Relaxed point defects in Ac2ZnO4 (Pnma)

Each is one defect in a periodic cell, named by the atoms that it adds and removes. Nearby atoms may have rearranged, and its site needn't be the most stable one. Unless it was free, the lattice is the bulk crystal's, which may come from another functional.

Zn in place of one O atom (Ac24O47Zn13, charge +3, atomic moments summing to 0.6 μB), loosely relaxed in r2SCAN:
84
Lattice="0 0 11.1567 11.7569 0 0 0 11.9963 0" pbc="T T T"
O 3.045 4.971 0.38
O 3.045 9.021 0.38
Ac 4.508 6.996 1.021
Ac 4.608 3.107 1.154
O 6.096 4.974 1.197
O 6.096 9.018 1.197
Ac 4.61 10.887 1.154
Zn 9.419 6.997 1.341
O 5.929 0.999 1.354
Zn 9.38 3.123 1.489
Zn 9.379 10.871 1.487
O 11.261 6.997 1.819
Ac 0.822 0.998 1.949
O 11.185 3.071 2.023
O 11.185 10.925 2.02
Ac 1.054 5.007 2.071
Ac 1.053 8.988 2.071
O 2.489 2.832 2.484
O 2.49 11.161 2.483
O 2.484 6.997 2.642
O 8.394 6.996 2.925
O 8.283 2.947 3.009
O 8.283 11.042 3.008
Ac 6.96 5.036 3.544
Ac 6.961 8.957 3.545
O 5.351 6.997 3.647
O 5.303 3.101 3.713
O 5.303 10.892 3.713
Ac 6.857 0.997 3.794
Zn 3.44 2.959 4.112
Zn 3.44 11.034 4.112
Zn 3.53 6.998 4.224
O 0.166 0.998 4.265
O 0.213 4.984 4.374
O 0.213 9.009 4.375
Ac 10.359 3.001 4.606
Ac 10.428 6.998 4.567
Ac 10.358 10.992 4.606
O 8.889 5.024 5.213
O 8.889 8.969 5.213
O 8.928 0.997 5.293
O 2.892 2.997 5.88
O 2.893 10.999 5.88
O 2.901 6.998 5.973
Ac 1.386 1 6.365
Ac 1.36 5.004 6.615
Ac 1.359 8.992 6.616
O 6.209 0.999 6.676
O 11.594 6.998 6.842
O 11.628 2.916 6.866
Zn 8.26 5.037 6.946
Zn 8.261 8.961 6.947
O 11.627 11.081 6.867
Zn 8.114 0.998 6.999
Ac 4.899 3.064 7.35
Ac 4.901 10.931 7.351
O 6.419 5.009 7.459
O 6.42 8.989 7.46
Ac 4.804 7.001 7.665
O 3.446 4.918 8.205
O 3.445 9.084 8.206
O 3.313 1.005 8.279
O 9.287 5.01 8.534
O 9.287 8.99 8.535
O 9.098 0.999 8.599
Ac 10.699 3.032 9.13
Ac 10.765 7.001 9.137
Ac 10.701 10.964 9.131
O 0.55 4.957 9.293
O 0.55 9.04 9.294
Zn 2.135 1.016 9.804
Zn 4.602 1.003 9.772
O 5.645 2.633 9.835
Zn 2.392 4.916 9.794
Zn 2.391 9.081 9.795
O 5.642 11.368 9.835
O 5.727 6.999 9.932
O 0.337 1.004 10.044
Ac 7.26 5.031 10.105
Ac 7.261 8.966 10.104
Ac 7.551 0.999 10.586
O 8.716 6.999 10.762
O 8.801 3.122 10.875
O 8.802 10.873 10.873

Zn in place of one Ac atom (Ac23O48Zn13, charge -1), loosely relaxed in r2SCAN:
84
Lattice="0 0 11.1567 11.7569 0 0 0 11.9963 0" pbc="T T T"
O 3.059 0.993 0.362
O 2.991 5.024 0.413
O 2.991 8.961 0.411
Ac 4.528 2.979 0.979
Ac 4.531 6.995 1.021
Ac 4.528 11.007 0.981
O 6.118 0.994 1.167
O 6.084 5.016 1.209
O 6.086 8.97 1.209
Zn 9.423 3.02 1.34
Zn 9.423 10.969 1.337
Zn 9.427 6.994 1.364
Ac 1.012 0.999 1.881
O 11.224 3.06 1.935
O 11.247 6.997 1.922
O 11.224 10.928 1.931
Ac 1.067 5.007 2.099
Ac 1.075 8.979 2.095
O 2.456 2.965 2.575
O 2.453 11.025 2.574
O 2.506 6.99 2.696
O 8.378 3.009 2.915
O 8.366 6.993 2.935
O 8.378 10.976 2.912
Ac 6.933 0.997 3.465
O 5.378 2.966 3.517
Ac 6.924 4.988 3.5
Ac 6.92 8.998 3.501
O 5.375 11.021 3.521
O 5.371 6.992 3.714
Zn 3.547 3.098 4.101
Zn 3.54 10.917 4.106
O 0.114 0.996 4.293
Zn 3.554 6.991 4.277
O 0.176 4.99 4.388
O 0.173 9.002 4.383
Ac 10.396 3.013 4.491
Ac 10.392 10.981 4.497
Ac 10.402 6.992 4.59
O 8.885 0.999 5.188
O 8.862 4.98 5.209
O 8.864 9.011 5.207
O 3.228 3.556 5.832
O 3.2 10.495 5.841
O 2.854 7.002 5.995
Zn 0.381 0.998 6.277
Ac 1.406 4.954 6.609
Ac 1.408 9.047 6.608
O 11.695 2.775 6.822
O 11.588 6.999 6.797
O 11.688 11.22 6.823
Zn 8.213 0.998 6.92
Zn 8.195 4.963 6.942
Zn 8.196 9.032 6.94
O 6.388 0.998 7.44
O 6.389 4.994 7.509
O 6.39 9.005 7.506
Ac 4.75 2.978 7.666
Ac 4.811 7.002 7.652
Ac 4.746 11.019 7.666
O 3.38 1.005 8.342
O 3.381 5.034 8.31
O 3.38 8.967 8.306
O 9.319 0.998 8.469
O 9.309 4.954 8.479
O 9.307 9.042 8.481
Ac 10.76 2.959 9.141
Ac 10.712 6.998 9.052
Ac 10.761 11.036 9.141
O 0.492 4.987 9.313
O 0.491 9.008 9.311
Zn 2.215 0.998 9.775
Zn 2.306 8.969 9.849
O 5.75 3.014 9.94
Zn 2.306 5.026 9.851
O 5.722 6.992 9.934
O 5.753 10.983 9.941
Ac 7.251 1.003 10.087
Ac 7.263 4.992 10.12
Ac 7.256 8.993 10.117
O 0.339 0.999 10.153
O 8.805 2.99 10.758
O 8.803 6.996 10.772
O 8.801 11.001 10.756

Ac in place of one O atom (Ac25O47Zn12, charge +1), relaxed in r2SCAN:
84
Lattice="0 0 11.1567 11.7569 0 0 0 11.9963 0" pbc="T T T"
O 2.982 8.938 0.302
O 3.011 0.962 0.533
O 2.83 4.71 0.489
Ac 0.647 1.423 1.02
Ac 4.625 2.933 0.994
Ac 4.491 6.952 1.05
Ac 4.611 10.931 1.056
O 6.136 0.976 1.21
O 6.062 4.941 1.209
O 6.039 8.904 1.233
Zn 9.205 3.138 1.358
Zn 9.397 6.901 1.4
Zn 9.507 11.2 1.471
O 11.079 3.25 1.796
O 11.227 6.951 2.004
Ac 1.093 8.878 1.96
O 11.281 11.639 2.222
Ac 1.043 5.044 2.264
O 2.625 10.702 2.636
O 2.431 7.033 2.656
O 8.362 10.899 2.94
O 1.906 2.253 3.034
O 8.282 3.005 2.968
O 8.345 6.885 2.964
Ac 6.812 4.972 3.547
O 5.311 6.846 3.546
Ac 6.853 8.877 3.543
Ac 6.898 0.947 3.557
O 5.143 2.928 3.568
O 5.428 11.006 3.579
Ac 1.441 11.902 4.037
Zn 3.381 2.729 4.206
O 0.275 9.379 4.244
Zn 3.614 7.629 4.265
Zn 3.898 10.033 4.316
O 0.096 4.993 4.447
Ac 10.247 3.067 4.597
Ac 10.327 6.997 4.606
Ac 9.994 10.838 4.785
O 8.934 1.049 5.173
O 8.871 4.97 5.2
O 8.779 8.842 5.268
O 2.927 11.296 5.737
O 2.862 2.896 6.006
O 2.868 6.887 5.963
Ac 1.481 8.991 6.508
Ac 1.41 5.04 6.613
O 0.035 11.258 6.574
O 11.576 2.928 6.741
O 11.63 7.094 6.752
Zn 8.163 5.087 6.915
Zn 8.188 0.301 6.952
Zn 8.111 9.709 7.019
Ac 1.461 1.166 7.136
O 6.36 5.05 7.417
O 6.436 1.098 7.461
Ac 5.012 10.984 7.54
Ac 4.925 3.028 7.612
Ac 4.799 7.034 7.649
O 6.407 8.91 7.621
O 3.387 9.124 8.132
O 3.56 0.958 8.311
O 3.401 4.943 8.312
O 9.318 1.084 8.474
O 9.249 5.099 8.451
O 9.281 8.989 8.527
Ac 10.573 10.986 8.896
Ac 10.557 3.119 8.983
Ac 10.717 7.074 9.044
O 0.505 5.009 9.192
O 0.522 9.121 9.189
O 0.706 1.171 9.618
Zn 2.354 9.075 9.72
Zn 2.701 0.916 9.904
O 5.722 2.991 9.941
Zn 2.3 4.888 9.852
O 5.771 10.991 9.902
O 5.693 6.985 9.967
Ac 7.292 0.995 10.064
Ac 7.222 5.047 10.125
Ac 7.259 8.96 10.128
O 8.75 3.054 10.733
O 8.821 6.965 10.801
O 9.006 11.089 10.846

Ac in place of one O atom (Ac25O47Zn12, charge +3), relaxed in r2SCAN:
84
Lattice="0 0 11.1567 11.7569 0 0 0 11.9963 0" pbc="T T T"
O 2.939 9.009 0.248
O 3.041 4.971 0.398
Ac 4.379 11.042 0.677
Ac 4.462 7.062 1.009
O 5.97 9.166 1.147
O 6.078 5.032 1.203
Ac 4.566 3.075 1.259
Zn 9.521 7.036 1.325
O 5.909 0.925 1.439
Zn 9.453 10.895 1.408
Zn 9.411 3.045 1.452
Ac 0.884 1.023 1.825
O 11.33 7.006 1.856
O 11.207 3.068 2.015
O 11.231 10.904 2.012
Ac 1.072 5.01 2.106
Ac 1.121 9.007 2.088
O 2.665 11.153 2.526
O 2.438 2.881 2.606
O 2.513 7.003 2.713
O 8.438 7.079 2.875
O 8.304 11.065 2.924
O 8.281 2.941 2.967
Ac 7.058 5.132 3.388
Ac 6.919 9.025 3.469
Ac 6.887 0.948 3.707
O 5.398 7.012 3.658
O 5.255 3.2 3.963
Zn 3.628 11.029 4.123
O 0.105 0.96 4.236
Zn 3.312 2.811 4.203
Zn 3.592 6.926 4.274
O 0.22 4.922 4.415
O 0.196 8.977 4.383
O 5.508 10.899 4.508
Ac 10.324 10.932 4.547
Ac 10.344 2.975 4.581
Ac 10.465 6.986 4.564
O 8.877 5.008 5.185
O 8.832 8.926 5.187
O 8.818 0.98 5.305
O 2.877 11.008 5.879
O 3.006 2.723 6.037
O 2.985 6.763 6.03
Ac 1.266 0.859 6.275
Ac 5.299 3.582 6.436
Ac 1.376 8.947 6.62
Ac 1.356 4.876 6.654
O 11.629 6.896 6.82
O 11.551 10.992 6.778
O 11.622 2.82 6.858
Zn 8.251 8.841 6.935
Zn 8.04 1.105 7.014
O 6.092 1.393 6.981
Zn 8.461 5.155 6.978
Ac 5.014 10.811 7.163
O 6.6 5.304 7.463
O 6.438 8.912 7.568
Ac 4.765 7.023 7.825
O 3.491 9.089 8.123
O 3.635 4.469 8.261
O 9.279 8.863 8.521
O 9.059 0.974 8.581
O 9.378 4.938 8.583
Ac 4.107 1.827 9.031
Ac 10.838 6.943 9.141
O 0.521 8.959 9.108
Ac 10.632 10.901 9.058
Ac 10.719 2.916 9.179
O 0.665 4.874 9.201
Zn 2.304 9.608 9.647
O 5.431 11.776 9.551
Zn 2.479 4.821 9.787
Zn 1.744 0.095 9.943
O 5.721 6.989 10.017
O 5.783 2.851 10.134
Ac 7.254 4.975 10.119
Ac 7.325 8.874 10.15
O 0.06 0.9 10.342
Ac 7.443 0.978 10.542
O 8.774 6.981 10.78
O 8.76 10.832 10.84
O 8.804 3.053 10.858
O 3.048 1.298 11.085

Ac in place of one O atom (Ac25O47Zn12, charge -1), loosely relaxed in r2SCAN:
84
Lattice="0 0 11.1567 11.7569 0 0 0 11.9963 0" pbc="T T T"
O 3.186 0.881 0.242
O 2.95 8.944 0.318
O 2.94 4.985 0.464
Ac 0.917 1.152 0.914
Ac 4.449 6.94 0.963
Ac 4.551 10.966 1.035
Ac 4.497 2.981 1.111
O 6.056 4.988 1.235
O 6.034 8.929 1.222
O 6.103 0.989 1.274
Zn 9.342 3.042 1.372
Zn 9.423 6.891 1.38
Zn 9.514 11.151 1.438
O 11.209 2.994 1.725
Ac 1.025 8.881 1.891
O 11.241 6.918 1.969
O 11.306 11.399 2.141
Ac 1.102 4.869 2.155
O 2.447 10.862 2.472
O 2.239 2.586 2.625
O 2.401 7.046 2.659
O 8.367 10.926 2.932
O 8.373 3.04 2.979
O 8.381 6.905 2.951
Ac 6.922 1.025 3.542
Ac 6.841 4.986 3.535
Ac 6.879 8.894 3.507
O 5.281 3.092 3.613
O 5.293 6.957 3.646
O 5.518 10.877 3.773
Ac 1.269 11.747 4.093
Zn 3.539 2.251 4.235
Zn 3.494 7.045 4.213
O 0.325 9.365 4.256
O 0.115 4.94 4.399
Zn 4.102 11.895 4.458
Ac 10.384 6.956 4.569
Ac 10.275 3.06 4.663
Ac 9.911 10.81 4.823
O 8.931 1.036 5.178
O 8.906 4.968 5.222
O 8.777 8.806 5.272
O 2.818 10.983 5.785
O 2.853 7.041 5.948
O 2.801 2.924 6.002
Ac 1.413 9.002 6.621
O 11.734 11.237 6.57
Ac 1.413 4.981 6.67
O 11.598 7.053 6.738
O 11.569 2.91 6.805
Zn 8.172 5.047 6.938
Zn 8.132 0.297 6.981
Zn 8.077 9.691 7.039
Ac 1.487 1.125 7.22
O 6.357 5.03 7.395
O 6.393 1.085 7.502
Ac 4.855 3.032 7.591
O 6.373 8.913 7.62
Ac 4.952 10.98 7.643
Ac 4.795 7.004 7.69
O 3.398 5.066 8.238
O 3.366 9.065 8.193
O 3.543 0.879 8.335
O 9.227 1.105 8.489
O 9.234 5.034 8.488
O 9.249 8.946 8.52
Ac 10.524 11.025 8.928
Ac 10.697 7.016 9.04
Ac 10.617 3.062 9.102
O 0.499 5.028 9.166
O 0.477 9.1 9.205
O 0.396 0.947 9.623
Zn 2.299 9.071 9.747
Zn 2.819 1.919 9.809
Zn 2.317 4.316 9.793
O 5.699 3.006 9.948
O 5.777 10.962 9.943
O 5.711 6.982 9.967
Ac 7.222 1.03 10.095
Ac 7.272 8.957 10.146
Ac 7.204 4.997 10.151
O 8.72 3.04 10.79
O 8.81 6.937 10.8
O 8.913 11.045 10.844

Ac in place of one O atom (Ac25O47Zn12, charge -3), relaxed in r2SCAN:
84
Lattice="0 0 11.1567 11.7569 0 0 0 11.9963 0" pbc="T T T"
O 3.055 0.882 0.336
O 2.874 8.98 0.319
O 2.91 4.948 0.489
Ac 0.739 1.155 0.915
Ac 4.403 6.967 0.942
Ac 4.506 2.986 1.084
Ac 4.507 10.959 1.057
O 6.041 1.005 1.25
O 6.016 5.003 1.207
O 5.973 8.928 1.168
Zn 9.332 3.115 1.34
Zn 9.378 10.224 1.321
Zn 9.512 7.661 1.368
O 11.207 3.107 1.599
O 11.3 6.87 1.958
Ac 0.95 8.954 2.001
Ac 1.039 4.968 2.149
O 11.51 11.488 2.417
O 2.42 7.047 2.649
O 2.597 10.726 2.692
O 8.373 11.048 2.843
O 2.003 2.221 2.919
O 8.415 6.864 2.891
O 8.391 3.054 2.95
Ac 6.979 8.895 3.399
Ac 6.982 0.995 3.477
O 5.22 3.164 3.543
Ac 6.884 5.027 3.475
O 5.323 6.99 3.612
O 5.601 10.847 3.733
Ac 1.453 0.017 4.085
Zn 3.524 7.075 4.186
Zn 3.649 2.225 4.32
O 0.174 9.118 4.328
O 0.126 4.937 4.408
Ac 10.373 6.983 4.53
Zn 4.241 11.839 4.542
Ac 10.012 10.846 4.638
Ac 10.29 3.052 4.656
O 8.92 1.071 5.169
O 8.886 4.927 5.222
O 8.797 8.857 5.207
O 2.873 7.035 5.922
O 2.91 11.02 5.885
O 2.834 2.886 6.056
O 0.001 11.271 6.504
Ac 1.389 9.018 6.57
Ac 1.406 4.994 6.669
O 11.579 2.914 6.797
O 11.614 7.022 6.764
Zn 8.138 0.29 6.948
Zn 8.163 5.026 6.935
Zn 8.099 9.704 6.967
Ac 1.484 1.095 7.268
O 6.354 5.016 7.419
O 6.395 1.084 7.553
O 6.383 8.906 7.585
Ac 4.851 3.017 7.675
Ac 4.794 7.007 7.674
Ac 4.948 10.971 7.674
O 3.363 9.031 8.202
O 3.387 5.075 8.257
O 3.533 0.857 8.422
O 9.229 1.133 8.453
O 9.243 5.042 8.475
O 9.241 8.917 8.475
Ac 10.467 11.016 8.895
Ac 10.604 3.07 9.083
Ac 10.697 7.03 9.084
O 0.467 9.139 9.102
O 0.499 5.016 9.173
O 0.362 0.933 9.585
Zn 2.257 9.084 9.737
Zn 2.3 4.297 9.797
Zn 2.76 1.895 9.872
O 5.693 3.019 10.003
O 5.689 6.984 9.951
O 5.76 10.949 9.963
Ac 7.25 0.998 10.115
Ac 7.289 8.941 10.127
Ac 7.246 5.048 10.186
O 8.712 3.041 10.761
O 8.811 6.916 10.814
O 8.878 11.111 10.787

Ac in place of one O atom (Ac25O47Zn12, charge +2, atomic moments summing to 0.5 μB), loosely relaxed in r2SCAN:
84
Lattice="0 0 11.1567 11.7569 0 0 0 11.9963 0" pbc="T T T"
O 2.974 8.942 0.311
O 2.988 0.959 0.546
O 2.84 4.729 0.477
Ac 0.628 1.424 1.028
Ac 4.61 2.941 0.985
Ac 4.481 6.941 1.043
Ac 4.585 10.93 1.053
O 6.126 0.973 1.202
O 6.06 4.937 1.203
O 6.031 8.91 1.224
Zn 9.202 3.14 1.354
Zn 9.401 6.902 1.393
Zn 9.515 11.208 1.484
O 11.074 3.252 1.814
O 11.233 6.94 1.991
Ac 1.085 8.874 1.972
Ac 1.056 5.045 2.249
O 11.276 11.651 2.283
O 2.43 7.034 2.66
O 2.623 10.685 2.657
O 8.366 10.898 2.947
O 1.915 2.272 3.026
O 8.282 2.997 2.964
O 8.351 6.894 2.959
Ac 6.881 0.948 3.529
Ac 6.815 4.974 3.539
O 5.31 6.849 3.534
Ac 6.843 8.873 3.514
O 5.145 2.93 3.555
O 5.42 11.003 3.572
Ac 1.49 11.953 4.031
Zn 3.39 2.757 4.206
Zn 3.613 7.619 4.266
O 0.216 9.309 4.257
Zn 3.898 10.023 4.32
O 0.103 4.996 4.438
Ac 10.267 3.087 4.564
Ac 10.35 6.994 4.584
Ac 10.032 10.835 4.758
O 8.937 1.045 5.165
O 8.878 4.964 5.195
O 8.775 8.852 5.26
O 2.919 11.296 5.755
O 2.858 2.89 6.004
O 2.862 6.886 5.967
Ac 1.472 8.987 6.503
Ac 1.407 5.038 6.607
O 0.012 11.264 6.577
O 11.562 2.924 6.737
O 11.62 7.09 6.758
Zn 8.238 0.631 6.919
Zn 8.168 5.083 6.909
Zn 8.134 9.387 7.002
Ac 1.453 1.173 7.144
O 6.435 1.056 7.445
O 6.365 5.044 7.421
Ac 4.917 3.032 7.617
O 6.389 8.931 7.622
Ac 4.964 10.98 7.556
Ac 4.784 7.017 7.653
O 3.382 9.11 8.136
O 3.556 0.967 8.324
O 3.404 4.935 8.304
O 9.33 1.063 8.474
O 9.253 5.104 8.45
O 9.293 9.03 8.525
Ac 10.632 10.997 8.944
Ac 10.568 3.139 8.987
Ac 10.731 7.067 9.053
O 0.504 5.008 9.197
O 0.523 9.116 9.196
O 0.689 1.142 9.627
Zn 2.355 9.067 9.728
Zn 2.303 4.89 9.843
Zn 2.688 0.904 9.915
O 5.731 2.98 9.934
O 5.774 10.99 9.908
O 5.698 6.996 9.961
Ac 7.284 0.987 10.099
Ac 7.22 5.051 10.127
Ac 7.25 8.962 10.164
O 8.759 3.048 10.726
O 8.824 6.981 10.793
O 9.033 11.109 10.858

Ac in place of one O atom (Ac25O47Zn12, charge +4, atomic moments summing to 0.5 μB), loosely relaxed in r2SCAN:
84
Lattice="0 0 11.1567 11.7569 0 0 0 11.9963 0" pbc="T T T"
O 2.932 9.014 0.305
O 3.042 4.968 0.375
Ac 4.399 11.045 0.692
Ac 4.484 7.035 1.039
Ac 4.568 3.078 1.233
O 6.073 5.025 1.192
O 5.959 9.167 1.155
Zn 9.531 7.04 1.322
O 5.878 0.909 1.445
Zn 9.458 10.858 1.423
Zn 9.429 3.056 1.452
Ac 0.839 0.982 1.893
O 11.334 7.01 1.867
O 11.21 3.056 2.04
Ac 1.063 4.998 2.09
Ac 1.117 8.993 2.148
O 11.219 10.866 2.066
O 2.425 2.845 2.542
O 2.682 11.15 2.549
O 2.516 6.979 2.724
O 8.444 7.083 2.868
O 8.296 11.068 2.927
O 8.278 2.926 2.952
Ac 7.083 5.126 3.354
Ac 6.925 9.017 3.47
Ac 6.877 0.952 3.711
O 5.404 6.986 3.663
O 5.229 3.21 3.881
Zn 3.28 2.804 4.146
Zn 3.641 11.034 4.147
O 0.081 0.955 4.239
Zn 3.597 6.918 4.284
O 0.22 4.926 4.416
O 0.196 8.983 4.42
O 5.521 10.888 4.526
Ac 10.335 2.976 4.584
Ac 10.458 6.982 4.567
Ac 10.299 10.942 4.579
O 8.872 5.009 5.179
O 8.832 8.922 5.19
O 8.795 0.99 5.324
O 2.909 11.018 5.918
O 2.999 2.77 5.979
O 2.995 6.785 6.045
Ac 1.28 0.886 6.26
Ac 5.279 3.652 6.323
Ac 1.356 4.889 6.649
Ac 1.378 8.972 6.61
O 11.617 2.831 6.848
O 11.637 6.924 6.834
O 11.577 11.009 6.792
Zn 8.263 8.819 6.938
Zn 8.009 1.151 7.025
O 6.056 1.445 6.954
Zn 8.447 5.158 6.968
Ac 5.074 10.792 7.134
O 6.596 5.295 7.464
O 6.45 8.881 7.57
Ac 4.792 7.001 7.826
O 3.665 4.46 8.24
O 3.503 9.107 8.171
O 9.285 8.856 8.525
O 9.019 0.99 8.592
O 9.379 4.966 8.571
Ac 4.276 1.834 8.924
Ac 10.584 10.913 9.038
Ac 10.686 2.947 9.143
Ac 10.837 6.945 9.148
O 0.538 9.027 9.14
O 0.665 4.873 9.198
O 5.465 11.756 9.536
Zn 2.349 9.106 9.698
Zn 2.49 4.786 9.758
Zn 1.623 0.63 9.867
O 5.708 6.99 10.024
Ac 7.259 4.981 10.12
O 5.842 2.846 10.168
Ac 7.314 8.87 10.164
O 11.65 0.854 10.44
Ac 7.488 0.973 10.613
O 8.781 6.981 10.778
O 8.822 3.076 10.858
O 8.768 10.811 10.852
O 3.061 1.21 10.982

Ac in place of one Zn atom (Ac25O48Zn11, charge +1), loosely relaxed in r2SCAN:
84
Lattice="0 0 11.1567 11.7569 0 0 0 11.9963 0" pbc="T T T"
O 2.994 4.88 0.306
O 3.001 8.961 0.384
O 3.061 1.011 0.504
Ac 4.522 6.987 1.038
Ac 4.51 10.984 1.04
Ac 4.661 3.02 1.231
O 6.052 8.964 1.234
O 6.088 1.001 1.268
Zn 9.402 2.968 1.334
O 6.094 5.003 1.253
Zn 9.396 6.966 1.348
Zn 9.413 10.993 1.357
O 11.244 2.928 1.829
O 11.233 6.957 1.842
O 11.243 10.962 1.88
Ac 1.035 4.961 2.028
Ac 1.066 0.932 2.113
Ac 1.047 8.955 2.055
O 2.507 3.002 2.647
O 2.484 6.931 2.629
O 2.487 10.927 2.673
O 8.357 2.986 2.922
O 8.38 6.986 2.945
O 8.374 10.967 2.944
Ac 6.932 8.981 3.527
Ac 6.97 0.957 3.557
Ac 6.974 5.016 3.555
O 5.359 6.977 3.709
O 5.38 10.987 3.707
O 5.383 3.001 3.823
Zn 3.513 3.009 4.228
Zn 3.523 6.96 4.214
Zn 3.563 10.949 4.232
O 0.182 4.964 4.323
O 0.18 0.955 4.353
O 0.181 8.958 4.356
Ac 10.4 2.975 4.525
Ac 10.415 6.979 4.555
Ac 10.39 10.936 4.563
O 8.91 0.965 5.2
O 8.906 4.973 5.203
O 8.87 8.956 5.227
O 2.871 6.966 5.95
O 2.877 3.006 5.957
O 2.866 10.948 5.95
Ac 1.347 0.955 6.541
Ac 1.348 4.968 6.573
Ac 1.345 8.967 6.612
O 11.558 2.98 6.772
O 11.571 6.954 6.836
O 11.573 10.983 6.827
Zn 8.239 0.931 6.923
Zn 8.243 5.07 6.923
Zn 8.234 8.97 6.971
O 6.402 0.973 7.391
Ac 4.981 3.019 7.369
O 6.412 5.05 7.415
O 6.396 8.992 7.475
Ac 4.817 7.014 7.619
Ac 4.801 10.993 7.639
O 3.453 1.079 8.071
O 3.397 4.917 8.213
O 3.379 8.974 8.225
O 9.224 0.968 8.524
O 9.224 5.051 8.524
O 9.29 8.994 8.543
Ac 10.557 3.008 9.013
Ac 10.697 6.999 9.133
Ac 10.724 11.014 9.136
O 0.487 1.125 9.238
O 0.55 4.896 9.318
O 0.512 8.981 9.301
Ac 2.483 2.195 9.807
Zn 2.368 5.315 9.756
Zn 2.344 8.981 9.808
O 5.47 2.923 9.872
O 5.662 6.985 9.926
O 5.676 10.998 9.936
Ac 7.181 0.99 10.135
Ac 7.166 4.992 10.122
Ac 7.235 8.997 10.144
O 8.67 3.007 10.775
O 8.712 6.955 10.78
O 8.742 11.014 10.787
